Relaxed structures from a DFT study of a neutral Sb atom on Si's site in H-covered Si(001)-2×1, strained by −1.5% in its plane

They can include metastable forms, forms that only their symmetry keeps from distorting, and reference structures, such as a clean host or a free molecule. Many lattices were held, and may come from another functional. Learned potentials proposed many of the starting structures, and made any amorphous part.

A slab (48 H, 1 Sb and 223 Si atoms, net moment 1 μB), relaxed in r2SCAN+rVV10 with the first 64 atoms held:
272
Lattice="15.1441 0 0 0 15.1441 0 0 0 32.5" pbc="T T F"
H 1.122 1.893 6
H 2.664 1.893 6
H 4.908 1.893 6
H 6.45 1.893 6
H 8.694 1.893 6
H 10.236 1.893 6
H 12.48 1.893 6
H 14.022 1.893 6
H 1.122 5.679 6
H 2.664 5.679 6
H 4.908 5.679 6
H 6.45 5.679 6
H 8.694 5.679 6
H 10.236 5.679 6
H 12.48 5.679 6
H 14.022 5.679 6
H 1.122 9.465 6
H 2.664 9.465 6
H 4.908 9.465 6
H 6.45 9.465 6
H 8.694 9.465 6
H 10.236 9.465 6
H 12.48 9.465 6
H 14.022 9.465 6
H 1.122 13.251 6
H 2.664 13.251 6
H 4.908 13.251 6
H 6.45 13.251 6
H 8.694 13.251 6
H 10.236 13.251 6
H 12.48 13.251 6
H 14.022 13.251 6
Si 0 1.893 6.98
Si 3.786 1.893 6.98
Si 7.572 1.893 6.98
Si 11.358 1.893 6.98
Si 0 5.679 6.98
Si 3.786 5.679 6.98
Si 7.572 5.679 6.98
Si 11.358 5.679 6.98
Si 0 9.465 6.98
Si 3.786 9.465 6.98
Si 7.572 9.465 6.98
Si 11.358 9.465 6.98
Si 0 13.251 6.98
Si 3.786 13.251 6.98
Si 7.572 13.251 6.98
Si 11.358 13.251 6.98
Si 0 0 8.354
Si 3.786 0 8.354
Si 7.572 0 8.354
Si 11.358 0 8.354
Si 0 3.786 8.354
Si 3.786 3.786 8.354
Si 7.572 3.786 8.354
Si 11.358 3.786 8.354
Si 0 7.572 8.354
Si 3.786 7.572 8.354
Si 7.572 7.572 8.354
Si 11.358 7.572 8.354
Si 0 11.358 8.354
Si 3.786 11.358 8.354
Si 7.572 11.358 8.354
Si 11.358 11.358 8.354
Si 1.893 0.001 9.719
Si 5.679 0 9.726
Si 9.465 0 9.72
Si 13.251 0 9.726
Si 1.893 3.786 9.72
Si 5.679 3.786 9.726
Si 9.465 3.786 9.72
Si 13.251 3.786 9.726
Si 1.893 7.572 9.72
Si 5.679 7.572 9.726
Si 9.465 7.572 9.72
Si 13.251 7.573 9.726
Si 1.893 11.358 9.719
Si 5.679 11.358 9.726
Si 9.465 11.358 9.72
Si 13.251 11.359 9.726
Si 1.894 1.894 11.09
Si 5.679 1.893 11.101
Si 9.466 1.893 11.09
Si 13.252 1.893 11.1
Si 1.893 5.679 11.088
Si 5.679 5.679 11.1
Si 9.465 5.679 11.09
Si 13.252 5.679 11.1
Si 1.893 9.465 11.089
Si 5.678 9.465 11.101
Si 9.465 9.465 11.09
Si 13.251 9.466 11.1
Si 1.894 13.252 11.086
Si 5.679 13.251 11.1
Si 9.465 13.251 11.089
Si 13.252 13.252 11.1
Si 0.008 1.894 12.468
Si 3.78 1.893 12.468
Si 7.579 1.893 12.467
Si 11.353 1.892 12.467
Si 0.007 5.68 12.467
Si 3.779 5.679 12.467
Si 7.578 5.68 12.467
Si 11.353 5.679 12.467
Si 0.006 9.466 12.468
Si 3.778 9.464 12.468
Si 7.577 9.466 12.467
Si 11.352 9.466 12.467
Si 0.009 13.252 12.464
Si 3.778 13.251 12.465
Si 7.578 13.252 12.467
Si 11.352 13.251 12.467
Si 0.015 -0.001 13.838
Si 7.583 0 13.839
Si 11.35 -0.001 13.839
Si 0.013 3.787 13.84
Si 3.775 3.786 13.84
Si 7.582 3.787 13.838
Si 11.35 3.786 13.838
Si 0.012 7.572 13.84
Si 3.773 7.571 13.84
Si 7.581 7.573 13.838
Si 11.349 7.572 13.838
Si 0.013 11.36 13.837
Si 3.772 11.359 13.838
Si 7.581 11.359 13.839
Si 11.348 11.358 13.839
Si 3.774 15.142 13.838
Si 1.895 0 15.236
Si 9.466 -0.001 15.232
Si 1.894 3.786 15.236
Si 5.679 3.786 15.189
Si 9.466 3.784 15.23
Si 13.253 3.786 15.189
Si 1.892 7.571 15.236
Si 5.678 7.573 15.189
Si 9.465 7.574 15.229
Si 13.252 7.572 15.189
Si 1.893 11.357 15.235
Si 5.675 11.363 15.186
Si 9.465 11.359 15.231
Si 13.255 11.363 15.186
Si 5.677 15.14 15.186
Si 13.256 15.139 15.186
Si 5.67 1.888 16.546
Si 13.263 1.887 16.546
Si 5.668 9.471 16.546
Si 13.261 9.47 16.546
Si 1.895 1.894 16.619
Si 9.466 1.893 16.613
Si 1.893 5.678 16.619
Si 5.675 5.68 16.555
Si 9.466 5.679 16.609
Si 13.257 5.679 16.555
Si 1.893 9.463 16.619
Si 9.465 9.465 16.613
Si 1.894 13.25 16.616
Si 5.676 13.251 16.556
Si 9.465 13.251 16.616
Si 13.255 13.251 16.556
Si 7.532 1.875 17.944
Si 11.401 1.879 17.944
Si 7.53 9.479 17.944
Si 11.4 9.483 17.944
Si 3.82 1.896 17.964
Si 15.114 1.889 17.963
Si 3.819 5.682 17.965
Si 7.543 5.677 17.952
Si 11.389 5.68 17.952
Si 15.113 5.675 17.965
Si 3.817 9.468 17.963
Si 15.112 9.461 17.964
Si 7.539 13.249 17.957
Si 15.114 13.247 17.961
Si 3.817 13.254 17.961
Si 11.392 13.252 17.957
Si 3.831 0.002 19.336
Si 3.833 3.79 19.339
Si 7.488 3.772 19.306
Si 11.446 3.776 19.306
Si 15.099 3.783 19.339
Si 3.832 7.574 19.338
Si 7.486 7.582 19.306
Si 11.443 7.586 19.306
Si 15.099 7.567 19.34
Si 3.83 11.361 19.335
Si 7.52 11.359 19.334
Si 11.409 11.363 19.335
Si 15.1 11.355 19.335
Si 7.522 15.138 19.334
Si 11.411 15.143 19.334
Si 15.101 15.14 19.335
Si 9.468 3.619 20.496
Si 9.464 7.738 20.496
Si 1.894 3.783 20.62
Si 1.893 7.574 20.621
Si 1.894 11.357 20.618
Si 9.464 11.377 20.607
Si 1.894 15.142 20.618
Si 9.466 15.124 20.606
Si 5.676 3.782 20.814
Si 13.256 3.781 20.814
Si 5.676 7.576 20.814
Si 13.255 7.575 20.814
Si 5.675 11.362 20.799
Si 13.254 11.361 20.798
Si 5.678 15.14 20.798
Si 13.256 15.14 20.798
Si 9.468 1.847 21.972
Si 1.894 1.89 21.958
Si 1.894 5.678 21.953
Sb 9.465 5.678 21.967
Si 1.894 9.466 21.959
Si 9.464 9.509 21.973
Si 1.894 13.25 21.957
Si 9.466 13.25 21.961
Si 5.673 1.885 22.212
Si 13.26 1.884 22.212
Si 5.652 5.68 22.223
Si 13.278 5.677 22.223
Si 5.671 9.473 22.213
Si 13.26 9.472 22.212
Si 13.257 13.25 22.209
Si 5.675 13.251 22.21
Si 0.108 1.89 23.468
Si 3.681 1.886 23.469
Si 7.669 1.886 23.464
Si 11.266 1.88 23.466
Si 0.122 5.68 23.474
Si 3.664 5.676 23.475
Si 0.107 9.469 23.469
Si 3.68 9.465 23.47
Si 7.666 9.476 23.467
Si 11.264 9.471 23.464
Si 3.683 13.248 23.465
Si 11.261 13.247 23.46
Si 0.105 13.251 23.464
Si 7.671 13.254 23.461
Si 7.537 5.682 23.651
Si 11.393 5.675 23.65
Si 0.695 3.781 24.713
Si 3.093 3.776 24.713
Si 0.695 7.578 24.714
Si 3.093 7.575 24.714
Si 0.694 11.362 24.71
Si 3.093 11.358 24.711
Si 8.266 11.367 24.709
Si 10.665 11.361 24.708
Si 0.694 15.141 24.71
Si 3.093 15.137 24.71
Si 8.268 15.14 24.708
Si 10.666 15.134 24.709
Si 8.264 3.746 24.757
Si 10.67 3.74 24.758
Si 8.263 7.616 24.759
Si 10.669 7.61 24.758
H 0.134 0 26.093
H 7.708 0.008 26.092
H 0.132 3.787 26.095
H 3.655 3.78 26.096
H 0.132 7.575 26.096
H 3.655 7.568 26.097
H 11.225 11.349 26.091
H 0.134 11.361 26.093
H 3.653 11.356 26.094
H 7.708 11.359 26.093
H 3.653 15.138 26.094
H 11.225 15.141 26.093
H 7.735 3.691 26.151
H 11.199 3.685 26.153
H 7.735 7.672 26.154
H 11.198 7.665 26.152

A slab (48 H, 1 Sb and 223 Si atoms, net moment 1 μB), relaxed in r2SCAN+rVV10 with the first 64 atoms held:
272
Lattice="15.1441 0 0 0 15.1441 0 0 0 32.5" pbc="T T F"
H 1.122 1.893 6
H 2.664 1.893 6
H 4.908 1.893 6
H 6.45 1.893 6
H 8.694 1.893 6
H 10.236 1.893 6
H 12.48 1.893 6
H 14.022 1.893 6
H 1.122 5.679 6
H 2.664 5.679 6
H 4.908 5.679 6
H 6.45 5.679 6
H 8.694 5.679 6
H 10.236 5.679 6
H 12.48 5.679 6
H 14.022 5.679 6
H 1.122 9.465 6
H 2.664 9.465 6
H 4.908 9.465 6
H 6.45 9.465 6
H 8.694 9.465 6
H 10.236 9.465 6
H 12.48 9.465 6
H 14.022 9.465 6
H 1.122 13.251 6
H 2.664 13.251 6
H 4.908 13.251 6
H 6.45 13.251 6
H 8.694 13.251 6
H 10.236 13.251 6
H 12.48 13.251 6
H 14.022 13.251 6
Si 0 1.893 6.98
Si 3.786 1.893 6.98
Si 7.572 1.893 6.98
Si 11.358 1.893 6.98
Si 0 5.679 6.98
Si 3.786 5.679 6.98
Si 7.572 5.679 6.98
Si 11.358 5.679 6.98
Si 0 9.465 6.98
Si 3.786 9.465 6.98
Si 7.572 9.465 6.98
Si 11.358 9.465 6.98
Si 0 13.251 6.98
Si 3.786 13.251 6.98
Si 7.572 13.251 6.98
Si 11.358 13.251 6.98
Si 0 0 8.354
Si 3.786 0 8.354
Si 7.572 0 8.354
Si 11.358 0 8.354
Si 0 3.786 8.354
Si 3.786 3.786 8.354
Si 7.572 3.786 8.354
Si 11.358 3.786 8.354
Si 0 7.572 8.354
Si 3.786 7.572 8.354
Si 7.572 7.572 8.354
Si 11.358 7.572 8.354
Si 0 11.358 8.354
Si 3.786 11.358 8.354
Si 7.572 11.358 8.354
Si 11.358 11.358 8.354
Si 1.893 0.001 9.72
Si 5.679 0 9.725
Si 9.465 0 9.72
Si 13.251 0 9.722
Si 1.893 3.786 9.72
Si 5.679 3.785 9.726
Si 9.465 3.785 9.72
Si 13.251 3.785 9.726
Si 1.893 7.572 9.72
Si 5.679 7.572 9.726
Si 9.465 7.572 9.72
Si 13.251 7.572 9.725
Si 1.893 11.359 9.72
Si 5.679 11.359 9.726
Si 9.465 11.358 9.72
Si 13.251 11.359 9.726
Si 1.894 1.893 11.09
Si 5.68 1.892 11.1
Si 9.466 1.892 11.09
Si 13.251 1.891 11.098
Si 1.893 5.679 11.089
Si 5.68 5.679 11.1
Si 9.466 5.678 11.09
Si 13.251 5.679 11.1
Si 1.892 9.466 11.089
Si 5.679 9.465 11.1
Si 9.466 9.465 11.09
Si 13.251 9.465 11.099
Si 1.893 13.252 11.09
Si 5.679 13.252 11.1
Si 9.466 13.251 11.09
Si 13.251 13.254 11.097
Si 0.005 1.891 12.465
Si 3.781 1.891 12.468
Si 7.579 1.891 12.467
Si 11.354 1.888 12.466
Si 0.006 5.68 12.467
Si 3.78 5.678 12.467
Si 7.579 5.678 12.467
Si 11.353 5.678 12.468
Si 0.006 9.467 12.466
Si 3.78 9.466 12.466
Si 7.578 9.466 12.467
Si 11.352 9.465 12.467
Si 0.005 13.256 12.465
Si 3.781 13.253 12.468
Si 7.578 13.253 12.467
Si 11.354 13.254 12.466
Si 0.012 0.001 13.842
Si 3.777 0 13.843
Si 7.584 0 13.842
Si 11.348 -0.001 13.843
Si 0.007 3.784 13.834
Si 3.776 3.784 13.837
Si 7.585 3.784 13.838
Si 11.354 3.781 13.835
Si 0.009 7.573 13.838
Si 3.774 7.572 13.836
Si 7.585 7.572 13.837
Si 11.35 7.571 13.839
Si 0.005 11.363 13.833
Si 3.775 11.359 13.837
Si 7.583 11.36 13.837
Si 11.353 11.361 13.834
Si 1.895 0.001 15.237
Si 5.681 0 15.194
Si 9.465 -0.001 15.238
Si 13.253 0 15.192
Si 1.889 3.777 15.224
Si 5.681 3.78 15.189
Si 9.472 3.774 15.224
Si 13.253 3.785 15.192
Si 1.893 7.573 15.231
Si 5.679 7.572 15.185
Si 9.466 7.571 15.232
Si 13.252 7.572 15.193
Si 1.887 11.369 15.223
Si 5.679 11.363 15.189
Si 9.47 11.367 15.224
Si 13.252 11.36 15.191
Si 5.68 5.678 16.548
Si 5.679 9.465 16.548
Si 1.895 1.894 16.62
Si 5.681 1.893 16.562
Si 9.467 1.891 16.621
Si 13.253 1.893 16.558
Si 1.879 5.67 16.601
Si 9.481 5.667 16.601
Si 13.253 5.678 16.557
Si 1.877 9.477 16.6
Si 9.48 9.475 16.601
Si 13.251 9.466 16.557
Si 9.465 13.249 16.621
Si 1.894 13.253 16.62
Si 5.68 13.251 16.562
Si 13.252 13.251 16.558
Si 3.807 5.643 17.933
Si 7.553 5.636 17.931
Si 3.805 9.507 17.931
Si 7.552 9.5 17.933
Si 3.821 1.892 17.966
Si 7.542 1.885 17.966
Si 11.392 1.892 17.962
Si 15.115 1.891 17.962
Si 11.392 5.676 17.963
Si 15.113 5.675 17.963
Si 11.391 9.469 17.963
Si 15.111 9.467 17.963
Si 3.819 13.258 17.965
Si 7.54 13.25 17.966
Si 11.39 13.252 17.961
Si 15.114 13.25 17.962
Si 3.675 7.576 19.218
Si 7.683 7.567 19.217
Si 3.834 0.003 19.347
Si 11.405 0 19.335
Si 3.828 3.782 19.349
Si 7.533 3.774 19.348
Si 11.408 3.785 19.336
Si 15.098 3.783 19.336
Si 11.42 7.573 19.334
Si 15.082 7.57 19.334
Si 3.826 11.369 19.348
Si 7.531 11.362 19.35
Si 11.406 11.36 19.336
Si 15.096 11.358 19.336
Si 7.527 15.139 19.347
Si 15.102 15.142 19.335
Si 1.893 0 20.623
Si 1.888 3.78 20.624
Si 9.473 3.778 20.623
Si 1.853 7.574 20.643
Si 9.504 7.569 20.642
Si 1.887 11.365 20.624
Si 9.471 11.362 20.624
Si 9.469 15.141 20.622
Si 5.68 -0.001 20.815
Si 13.253 -0.001 20.793
Si 5.681 3.746 20.81
Si 13.253 3.785 20.802
Sb 5.679 7.571 20.824
Si 13.251 7.571 20.807
Si 5.677 11.397 20.81
Si 13.251 11.358 20.802
Si 1.892 1.89 21.966
Si 9.471 1.887 21.964
Si 1.894 5.668 21.967
Si 9.468 5.665 21.968
Si 1.892 9.478 21.969
Si 9.465 9.474 21.967
Si 1.891 13.254 21.966
Si 9.469 13.252 21.965
Si 5.681 1.876 22.239
Si 13.254 1.888 22.201
Si 13.253 5.677 22.209
Si 13.251 9.465 22.21
Si 5.679 13.267 22.239
Si 13.253 13.255 22.202
Si 5.681 5.514 22.362
Si 5.677 9.629 22.362
Si 0.095 1.89 23.463
Si 3.675 1.888 23.48
Si 7.688 1.89 23.479
Si 11.268 1.884 23.462
Si 0.099 5.678 23.472
Si 3.647 5.656 23.52
Si 7.715 5.657 23.52
Si 11.262 5.672 23.472
Si 0.097 9.47 23.472
Si 3.644 9.484 23.521
Si 7.713 9.485 23.52
Si 11.26 9.464 23.471
Si 0.094 13.258 23.463
Si 3.673 13.251 23.481
Si 7.686 13.253 23.479
Si 11.267 13.252 23.463
Si 0.681 0.002 24.712
Si 8.281 -0.001 24.72
Si 0.662 3.778 24.718
Si 3.056 3.758 24.747
Si 8.307 3.758 24.747
Si 10.7 3.772 24.717
Si 0.683 7.574 24.715
Si 3.084 7.57 24.742
Si 8.276 7.571 24.741
Si 10.677 7.568 24.714
Si 0.659 11.37 24.718
Si 3.053 11.382 24.749
Si 8.304 11.384 24.746
Si 10.697 11.364 24.718
Si 3.079 15.142 24.722
Si 10.68 15.14 24.711
H 0.116 0.004 26.094
H 7.724 0.002 26.104
H 0.085 3.782 26.094
H 3.615 3.759 26.13
H 7.748 3.76 26.13
H 11.277 3.772 26.094
H 0.122 7.575 26.098
H 3.638 7.569 26.127
H 7.722 7.572 26.126
H 11.238 7.567 26.098
H 0.082 11.37 26.095
H 3.612 11.38 26.132
H 7.745 11.384 26.13
H 11.274 11.36 26.094
H 3.636 15.141 26.106
H 11.244 15.139 26.093

A slab (48 H, 1 Sb and 223 Si atoms, net moment 1 μB), relaxed in r2SCAN+rVV10 with the first 64 atoms held:
272
Lattice="15.1441 0 0 0 15.1441 0 0 0 32.5" pbc="T T F"
H 1.122 1.893 6
H 2.664 1.893 6
H 4.908 1.893 6
H 6.45 1.893 6
H 8.694 1.893 6
H 10.236 1.893 6
H 12.48 1.893 6
H 14.022 1.893 6
H 1.122 5.679 6
H 2.664 5.679 6
H 4.908 5.679 6
H 6.45 5.679 6
H 8.694 5.679 6
H 10.236 5.679 6
H 12.48 5.679 6
H 14.022 5.679 6
H 1.122 9.465 6
H 2.664 9.465 6
H 4.908 9.465 6
H 6.45 9.465 6
H 8.694 9.465 6
H 10.236 9.465 6
H 12.48 9.465 6
H 14.022 9.465 6
H 1.122 13.251 6
H 2.664 13.251 6
H 4.908 13.251 6
H 6.45 13.251 6
H 8.694 13.251 6
H 10.236 13.251 6
H 12.48 13.251 6
H 14.022 13.251 6
Si 0 1.893 6.98
Si 3.786 1.893 6.98
Si 7.572 1.893 6.98
Si 11.358 1.893 6.98
Si 0 5.679 6.98
Si 3.786 5.679 6.98
Si 7.572 5.679 6.98
Si 11.358 5.679 6.98
Si 0 9.465 6.98
Si 3.786 9.465 6.98
Si 7.572 9.465 6.98
Si 11.358 9.465 6.98
Si 0 13.251 6.98
Si 3.786 13.251 6.98
Si 7.572 13.251 6.98
Si 11.358 13.251 6.98
Si 0 0 8.354
Si 3.786 0 8.354
Si 7.572 0 8.354
Si 11.358 0 8.354
Si 0 3.786 8.354
Si 3.786 3.786 8.354
Si 7.572 3.786 8.354
Si 11.358 3.786 8.354
Si 0 7.572 8.354
Si 3.786 7.572 8.354
Si 7.572 7.572 8.354
Si 11.358 7.572 8.354
Si 0 11.358 8.354
Si 3.786 11.358 8.354
Si 7.572 11.358 8.354
Si 11.358 11.358 8.354
Si 1.893 0 9.717
Si 5.679 0 9.726
Si 9.465 0 9.72
Si 13.251 0 9.726
Si 1.893 3.786 9.72
Si 5.679 3.785 9.726
Si 9.465 3.786 9.72
Si 13.251 3.785 9.726
Si 1.893 7.572 9.72
Si 5.679 7.572 9.726
Si 9.465 7.572 9.72
Si 13.251 7.572 9.726
Si 1.893 11.359 9.72
Si 5.679 11.359 9.726
Si 9.465 11.359 9.72
Si 13.251 11.359 9.726
Si 1.893 1.891 11.087
Si 5.679 1.893 11.101
Si 9.465 1.893 11.09
Si 13.251 1.892 11.101
Si 1.893 5.679 11.089
Si 5.678 5.679 11.101
Si 9.465 5.679 11.09
Si 13.252 5.678 11.1
Si 1.893 9.465 11.089
Si 5.678 9.466 11.1
Si 9.465 9.465 11.09
Si 13.252 9.465 11.101
Si 1.892 13.253 11.087
Si 5.678 13.252 11.101
Si 9.464 13.252 11.09
Si 13.25 13.251 11.101
Si 0.008 1.89 12.466
Si 3.778 1.889 12.465
Si 7.579 1.893 12.47
Si 11.351 1.891 12.468
Si 0.007 5.678 12.468
Si 3.779 5.678 12.468
Si 7.578 5.679 12.467
Si 11.352 5.677 12.467
Si 0.007 9.466 12.468
Si 3.779 9.465 12.468
Si 7.578 9.467 12.467
Si 11.352 9.465 12.467
Si 0.008 13.255 12.466
Si 3.777 13.254 12.466
Si 7.578 13.254 12.468
Si 11.35 13.252 12.468
Si 0.01 0 13.842
Si 3.774 0 13.842
Si 7.582 0.001 13.843
Si 11.346 -0.001 13.843
Si 0.016 3.782 13.835
Si 3.77 3.781 13.835
Si 7.583 3.787 13.84
Si 11.347 3.784 13.839
Si 0.013 7.572 13.84
Si 3.773 7.571 13.84
Si 7.581 7.573 13.837
Si 11.35 7.571 13.837
Si 0.015 11.362 13.835
Si 3.769 11.361 13.835
Si 7.582 11.36 13.839
Si 11.346 11.358 13.839
Si 1.892 -0.001 15.238
Si 5.678 0.001 15.193
Si 9.464 0 15.238
Si 1.893 3.783 15.237
Si 5.673 3.777 15.181
Si 9.465 3.783 15.236
Si 13.257 3.774 15.181
Si 1.893 7.571 15.239
Si 5.678 7.573 15.189
Si 9.465 7.573 15.228
Si 13.252 7.571 15.189
Si 1.891 11.36 15.237
Si 5.672 11.369 15.181
Si 9.464 11.361 15.235
Si 13.256 11.368 15.181
Si 13.25 15.143 15.193
Si 5.662 5.669 16.539
Si 13.27 5.667 16.539
Si 5.66 9.477 16.539
Si 13.268 9.476 16.539
Si 1.892 1.892 16.621
Si 5.676 1.893 16.559
Si 9.464 1.893 16.623
Si 13.252 1.891 16.559
Si 1.894 5.677 16.62
Si 9.465 5.684 16.614
Si 1.891 9.466 16.62
Si 9.464 9.462 16.613
Si 1.891 13.251 16.622
Si 5.675 13.253 16.559
Si 9.464 13.251 16.623
Si 13.251 13.251 16.56
Si 7.524 5.646 17.935
Si 11.407 5.648 17.934
Si 7.522 9.499 17.934
Si 11.405 9.5 17.934
Si 3.817 1.893 17.965
Si 7.538 1.889 17.964
Si 11.39 1.891 17.963
Si 15.112 1.888 17.965
Si 3.817 5.677 17.965
Si 15.114 5.671 17.965
Si 3.815 9.472 17.965
Si 15.112 9.467 17.966
Si 3.816 13.256 17.965
Si 7.537 13.254 17.963
Si 11.389 13.256 17.964
Si 15.111 13.251 17.966
Si 7.349 7.573 19.231
Si 11.581 7.574 19.232
Si 3.83 0.002 19.341
Si 7.521 0 19.343
Si 11.405 0.001 19.343
Si 3.831 3.786 19.34
Si 7.515 3.779 19.344
Si 11.417 3.782 19.343
Si 15.1 3.78 19.34
Si 3.817 7.575 19.334
Si 15.113 7.569 19.334
Si 3.828 11.364 19.34
Si 7.512 11.364 19.344
Si 11.414 11.366 19.344
Si 15.098 11.358 19.34
Si 15.096 15.141 19.342
Si 1.891 -0.001 20.621
Si 9.463 0 20.618
Si 9.466 3.745 20.606
Si 1.893 3.783 20.622
Si 1.893 7.572 20.625
Sb 9.465 7.573 20.62
Si 1.891 11.36 20.622
Si 9.463 11.401 20.606
Si 5.676 0.001 20.807
Si 13.25 -0.001 20.808
Si 5.672 3.78 20.81
Si 13.258 3.779 20.81
Si 5.635 7.575 20.831
Si 13.295 7.572 20.831
Si 5.67 11.366 20.81
Si 13.256 11.365 20.81
Si 1.893 1.891 21.961
Si 9.465 1.877 21.971
Si 1.893 5.676 21.959
Si 1.891 9.468 21.96
Si 1.891 13.252 21.962
Si 9.464 13.268 21.971
Si 9.465 5.516 22.084
Si 9.462 9.63 22.084
Si 5.676 1.89 22.219
Si 13.253 1.889 22.22
Si 5.671 5.668 22.222
Si 13.258 5.666 22.223
Si 5.67 9.48 22.224
Si 13.257 9.478 22.223
Si 5.675 13.256 22.22
Si 13.252 13.254 22.221
Si 0.105 1.893 23.47
Si 3.681 1.89 23.47
Si 7.672 1.892 23.473
Si 11.258 1.887 23.474
Si 0.11 5.679 23.474
Si 3.676 5.676 23.473
Si 7.64 5.66 23.524
Si 11.289 5.655 23.526
Si 0.108 9.47 23.474
Si 3.674 9.467 23.474
Si 7.639 9.492 23.527
Si 11.287 9.487 23.525
Si 0.104 13.255 23.471
Si 3.679 13.251 23.47
Si 7.671 13.258 23.474
Si 11.257 13.253 23.475
Si 0.693 0.002 24.714
Si 3.091 -0.001 24.714
Si 8.266 0.003 24.718
Si 0.694 3.784 24.714
Si 3.093 3.781 24.714
Si 0.693 7.574 24.714
Si 3.091 7.571 24.713
Si 8.265 7.575 24.72
Si 10.663 7.571 24.72
Si 0.692 11.364 24.716
Si 3.09 11.361 24.716
Si 10.664 15.143 24.719
Si 8.261 3.763 24.752
Si 10.667 3.759 24.753
Si 8.261 11.387 24.754
Si 10.667 11.382 24.755
H 0.131 0.004 26.097
H 7.704 0.003 26.101
H 7.709 3.739 26.138
H 11.22 3.73 26.139
H 0.133 3.788 26.097
H 3.655 3.783 26.097
H 0.132 7.575 26.097
H 3.652 7.57 26.096
H 7.721 7.575 26.11
H 11.207 7.572 26.109
H 0.13 11.361 26.098
H 3.653 11.356 26.098
H 7.709 11.415 26.14
H 11.22 11.406 26.14
H 3.653 15.141 26.097
H 11.226 15.141 26.102
